Tetragonal Na3ScF2Br4 from first principles

The formula and the starting structure were drawn at random, so another structure may well be more stable.

The geometry is from r2SCAN (VASP, 520 eV cutoff) under symmetry constraints. Single-point runs followed with the hybrid HSE03 (VASP). Values from PBE (VASP) and the machine-learned potential PET-MAD-S 1.6 follow a separate relaxation.

Computing times, on virtual CPUs of a shared server
Method | k-points | One run
r2SCAN (VASP) | 4×4×4 | not given
r2SCAN (GPAW) | 4×4×4 | 10 min on 2 CPUs
PBE (VASP) | 4×4×4 | not given
MS2 (GPAW) | 4×4×4 | 9.4 min on 2 CPUs
HSE03 (VASP) | 2×2×2 | not given
PET-MAD-S 1.6 | n/a | under 1 s on 1 CPU
One run is the wall time to compute the 10-atom cell from scratch, at fixed geometry with those k-points, plus any analysis of its bands, orbitals and charges, which differs between methods.

A machine-learned potential finds that this structure, once disturbed, distorts and gains at least 81 meV per atom. The formation energy's elemental references include the Br2 molecule.

The crystal is tetragonal (I4/mmm). Its primitive cell in extended XYZ format, in Å:
10
Lattice="-4.641 4.641 4.059 4.641 -4.641 4.059 4.641 4.641 -4.059" pbc="T T T"
F 0 0 6.16
F 0 0 1.958
Na 0 0 4.059
Na 4.641 0 2.029
Na 0 4.641 2.029
Sc 0 0 0
Br 0 2.701 0
Br 2.701 0 0
Br 0 6.581 0
Br 6.581 0 0

Sc has 4 Br at 2.70 and 2 F at 1.96 Å.

Band gap (eV): r2SCAN gives 3.98, HSE03 gives 4.70, PBE gives 3.43
Formation energy (eV/atom): r2SCAN gives −2.364, PBE gives −2.139, PET-MAD-S 1.6 gives −2.356
Volume per atom (Å³): r2SCAN gives 34.97, PBE gives 36.04, PET-MAD-S 1.6 gives 34.71
Harmonic-mean hole mass (m_e): r2SCAN gives 2.65, PBE gives 2.79

In r2SCAN the gap is indirect; the valence edge is mainly Br p; the conduction edge is mainly Sc d.

At 0 K, PET-MAD-S 1.6 finds it unstable, with imaginary vibration at the zone centre (down to 56i cm⁻¹).